Relaxed surfaces of Ca3MgHf2Zr2O12 (P42/n)

Miller indices refer to the conventional cell with roughly a = 7.9 Å, c = 7.9 Å. A slab's termination, or an adsorbate's site, needn't be the most stable one. Unless it was free, the lattice is the bulk crystal's, which may come from another functional.

A (100) slab (12 Ca, 8 Hf, 4 Mg, 48 O and 8 Zr atoms), relaxed in r2SCAN with the first 28 atoms held:
80
Lattice="7.9085 0 0 0 7.9701 0 0 0 29.5495" pbc="T T F"
O 4.193 1.985 12.927
O 0.575 5.967 13.014
O 5.938 4.385 13.103
O 5.925 7.574 13.098
Zr 0 0 13.498
Hf 3.954 0 13.498
Hf 0 3.985 13.498
Zr 3.954 3.985 13.498
O 1.983 0.396 13.899
O 1.971 3.585 13.894
O 7.334 2.003 13.983
O 3.716 5.985 14.069
O 4.529 0.484 15.48
Ca 1.977 1.993 15.491
Mg 5.931 1.993 15.491
O 4.529 3.501 15.502
O 7.67 4.556 15.483
Ca 1.789 5.978 15.491
Ca 5.743 5.978 15.491
O 7.67 7.399 15.498
O 3.716 5.97 16.912
O 7.334 1.982 16.999
O 1.971 0.4 17.088
O 1.983 3.589 17.083
Hf 0 0 17.483
Zr 3.954 0 17.483
Zr 0 3.985 17.483
Hf 3.954 3.985 17.483
Ca 2.612 1.992 7.517
O 4.359 0.507 7.599
O 4.364 3.468 7.6
O 7.762 4.558 7.559
O 7.77 7.406 7.566
Ca 1.566 5.979 7.751
Ca 5.977 5.989 7.777
Mg 5.54 1.986 8.08
O 3.629 5.969 8.834
O 1.993 0.542 9.149
O 7.206 1.98 9.102
O 2.006 3.465 9.131
Hf 0.027 0.074 9.437
Zr 0.021 3.902 9.425
Hf 3.957 4.06 9.536
Zr 3.953 7.888 9.547
O 5.94 4.502 9.82
O 5.956 7.459 9.821
O 4.36 2.002 9.986
O 0.614 5.994 9.987
Ca 2.165 1.997 11.449
O 0.199 0.545 11.505
O 0.2 3.447 11.516
O 3.302 4.423 11.5
Mg 1.972 5.971 11.529
Ca 6.401 5.975 11.49
O 3.301 7.524 11.526
Ca 6.146 1.993 11.576
O 0.619 5.986 17.874
O 5.934 7.534 17.95
O 5.922 4.414 17.957
O 4.192 1.999 18.064
Ca 2.183 1.991 19.313
O 0.367 0.535 19.466
O 0.379 3.443 19.477
O 3.247 4.45 19.459
Mg 1.816 5.974 19.476
O 3.238 7.502 19.476
Ca 5.987 1.991 19.756
Ca 5.936 5.978 19.771
O 0.202 5.966 20.826
O 3.915 1.984 20.94
O 5.915 4.024 21.064
O 5.892 7.935 21.056
Hf 3.798 7.908 21.347
Zr 0.085 0.088 21.389
Hf 0.075 3.908 21.362
Zr 3.789 4.052 21.376
O 7.62 1.998 21.814
O 4.101 5.983 21.756
O 1.958 0.074 22.081
O 1.936 3.917 22.08

A (001) slab (12 Ca, 8 Hf, 4 Mg, 48 O and 8 Zr atoms), relaxed in r2SCAN with the first 32 atoms held:
80
Lattice="7.9701 0 0 0 7.9701 0 0 0 30.837" pbc="T T F"
O 0.484 1.982 12.039
O 3.501 2.003 12.039
Ca 5.978 1.993 13.253
Mg 1.993 1.993 13.441
O 4.381 4.385 13.435
O 7.57 4.381 13.448
Ca 5.978 5.978 13.441
O 4.385 7.574 13.448
O 7.574 7.57 13.435
Ca 1.993 5.978 13.629
O 2.003 0.484 14.844
O 1.982 3.501 14.844
O 4.556 1.985 15.18
O 7.399 2 15.18
Zr 0 0 15.418
Hf 3.985 0 15.418
Hf 0 3.985 15.418
Zr 3.985 3.985 15.418
O 0.571 5.97 15.657
O 3.414 5.985 15.657
O 5.988 4.469 15.993
O 5.967 7.486 15.993
Ca 5.978 1.993 17.208
O 0.396 0.4 17.402
O 3.585 0.396 17.389
Ca 1.993 1.993 17.396
O 0.4 3.589 17.389
O 3.589 3.585 17.402
Mg 5.978 5.978 17.396
Ca 1.993 5.978 17.584
O 4.469 5.967 18.798
O 7.486 5.988 18.798
O 6.023 0.76 7.382
O 2.226 0.305 7.455
Hf 4.24 7.919 7.644
Mg 0.055 0.071 7.695
O 7.648 6.233 8.148
O 4.598 6.098 8.16
Ca 2.112 1.864 9.278
Zr 6.371 5.478 9.291
O 4.061 0.671 9.449
O 7.589 3.807 9.428
O 0.137 0.787 9.517
Ca 6.117 1.934 9.451
O 3.441 3.672 9.51
Ca 2.46 5.717 9.461
O 4.483 5.97 10.908
O 7.363 6.01 11.021
O 5.915 3.441 11.323
Hf 0.03 0.022 11.4
O 6.013 0.598 11.36
Hf 3.953 3.918 11.45
O 2.026 7.445 11.413
Zr 0.029 3.933 11.499
Zr 4.058 7.944 11.465
O 1.946 4.601 11.661
O 5.931 0.616 19.176
Zr 4.014 7.918 19.338
O 6.011 3.46 19.424
Zr 0.073 3.959 19.372
Hf 4.015 4.007 19.437
Hf 7.939 7.903 19.387
O 2.028 4.583 19.477
O 1.93 7.426 19.514
O 3.378 2.025 19.816
O 0.498 1.985 19.929
O 4.122 4.772 21.32
O 7.426 7.658 21.327
Ca 6.445 1.732 21.376
O 0.076 4.656 21.388
Ca 2.132 5.919 21.386
O 3.604 7.792 21.409
Zr 2.386 1.493 21.546
Ca 6.097 5.849 21.559
O 0.613 2.113 22.677
O 3.663 2.247 22.689
Mg 4.04 4.056 23.142
Hf 0.255 3.934 23.193
O 6.211 4.29 23.382
O 2.038 4.745 23.455

A (110) slab (12 Ca, 8 Hf, 4 Mg, 48 O and 8 Zr atoms), relaxed in r2SCAN with the first 32 atoms held:
80
Lattice="7.9085 0 0 0 11.2714 0 0 0 25.5579" pbc="T T F"
Ca 1.977 0 11.338
Mg 5.931 0 11.338
O 1.983 2.255 11.335
Zr 0 2.818 11.338
Hf 3.954 2.818 11.338
O 5.925 3.381 11.342
Mg 1.977 5.636 11.338
Ca 5.931 5.636 11.338
O 5.925 7.891 11.335
Zr 0 8.454 11.338
Hf 3.954 8.454 11.338
O 1.983 9.016 11.342
O 7.334 1.059 12.412
O 3.379 4.562 12.397
O 0.575 6.694 12.412
O 4.529 10.197 12.397
O 4.193 1.818 13.146
O 3.716 7.454 13.146
O 0.239 3.828 13.156
O 7.67 9.464 13.156
O 1.971 0.003 13.593
O 5.938 5.639 13.593
Hf 0 0 14.156
Zr 3.954 0 14.156
Ca 2.165 2.818 14.156
Ca 6.119 2.818 14.156
Hf 0 5.636 14.156
Zr 3.954 5.636 14.156
Ca 1.789 8.454 14.156
Ca 5.743 8.454 14.156
O 1.971 5.632 14.719
O 5.938 11.268 14.719
O 3.758 1.837 7.641
O 4.15 7.473 7.641
O 7.796 3.732 7.679
O 0.112 9.368 7.679
O 5.987 0.215 7.925
O 1.921 5.851 7.925
Ca 5.884 2.693 8.395
Ca 2.025 8.328 8.395
Ca 1.858 2.676 8.536
Ca 6.05 8.312 8.536
Zr 4.053 0.17 8.575
Hf 0.087 5.413 8.611
Zr 3.856 5.805 8.575
Hf 7.821 11.049 8.611
O 1.953 0.053 8.86
O 5.955 5.688 8.86
O 3.726 3.85 9.534
O 4.183 9.486 9.534
O 7.716 1.741 9.575
O 0.193 7.376 9.575
O 4.513 1.042 10.342
O 0.605 4.585 10.333
O 3.396 6.678 10.342
O 7.304 10.22 10.333
O 0.217 1.84 15.097
O 4.174 3.778 15.098
O 7.691 7.476 15.097
O 3.735 9.413 15.098
O 3.288 1.186 15.841
O 7.235 4.46 15.821
O 4.62 6.822 15.841
O 0.674 10.096 15.821
Zr 0.002 2.595 16.912
Hf 3.956 3.03 16.891
Mg 5.93 5.63 16.93
Zr 7.907 8.231 16.912
Hf 3.953 8.665 16.891
Mg 1.979 11.265 16.93
O 1.894 3.349 17.147
O 6.014 8.985 17.147
O 5.821 2.273 17.156
Ca 2.007 5.632 17.179
O 2.088 7.909 17.156
Ca 5.902 11.267 17.179
O 0.316 0.859 17.733
O 4.274 4.764 17.722
O 7.592 6.494 17.733
O 3.635 10.4 17.722

A (101) slab (12 Ca, 8 Hf, 4 Mg, 48 O and 8 Zr atoms), relaxed in r2SCAN with the first 32 atoms held:
80
Lattice="7.9701 0 0 0 11.2279 0 0 0 25.8094" pbc="T T F"
O 5.988 5.509 10.807
O 5.985 0.53 11.323
Ca 1.993 8.245 11.423
Ca 1.993 2.763 11.556
Hf 0 5.57 11.556
Zr 3.985 5.57 11.556
Ca 5.978 8.377 11.556
Hf 0 11.184 11.556
Zr 3.985 11.184 11.556
Ca 5.978 2.896 11.69
O 1.985 10.611 11.789
O 1.982 5.631 12.306
O 0.396 1.629 12.673
O 3.585 1.634 12.686
O 7.57 7.239 12.677
O 4.381 7.252 12.682
O 4.556 4.319 13.134
O 7.399 4.329 13.124
O 4.469 10.167 13.375
O 7.486 10.183 13.36
O 2 8.593 13.792
Ca 1.993 11.03 14.23
O 5.967 1.993 14.296
Zr 0 2.742 14.363
Hf 3.985 2.742 14.363
O 2.003 3.49 14.43
Mg 1.993 5.549 14.363
Zr 0 8.356 14.363
Hf 3.985 8.356 14.363
Mg 5.978 11.163 14.363
Ca 5.978 5.681 14.497
O 5.97 8.118 14.935
O 4.501 10.083 7.744
O 7.956 10.227 7.895
O 4.279 4.688 8.056
O 7.644 4.768 8.063
O 1.983 3.032 8.271
Ca 2.043 5.444 8.588
O 6.017 7.662 8.64
O 5.96 2.316 8.686
Mg 5.931 5.632 8.737
Ca 6.06 0.045 8.794
Hf 3.967 2.89 8.782
Zr 7.958 2.975 8.755
Zr 7.946 8.511 8.781
Hf 4.096 8.562 8.776
O 2.067 8.912 8.88
Mg 1.796 11.018 8.871
O 3.452 0.915 9.707
O 0.427 0.982 9.794
O 3.471 6.718 9.935
O 0.609 6.766 9.977
O 4.359 9.43 10.504
O 7.644 9.425 10.508
O 0.205 3.737 10.57
O 3.812 3.676 10.569
O 3.528 6.454 15.249
O 0.457 6.432 15.258
O 0.583 1.048 15.484
O 3.393 1.073 15.479
O 7.652 3.746 16.144
O 4.343 3.762 16.11
O 0.27 9.364 16.124
O 3.66 9.382 16.087
O 5.984 11.114 16.661
O 5.998 5.82 16.91
Hf 0.102 5.644 17.035
Zr 3.893 5.651 17.049
Hf 0.093 0.047 17.08
Zr 3.874 0.053 17.095
Ca 1.964 2.668 17.195
Ca 5.979 2.561 17.297
Ca 6.014 8.158 17.263
O 1.988 4.943 17.483
Ca 1.988 8.503 17.523
O 1.97 10.792 17.78
O 0.082 7.3 18.046
O 3.939 7.324 18.035
O 4.016 1.695 18.108
O 7.918 1.676 18.11
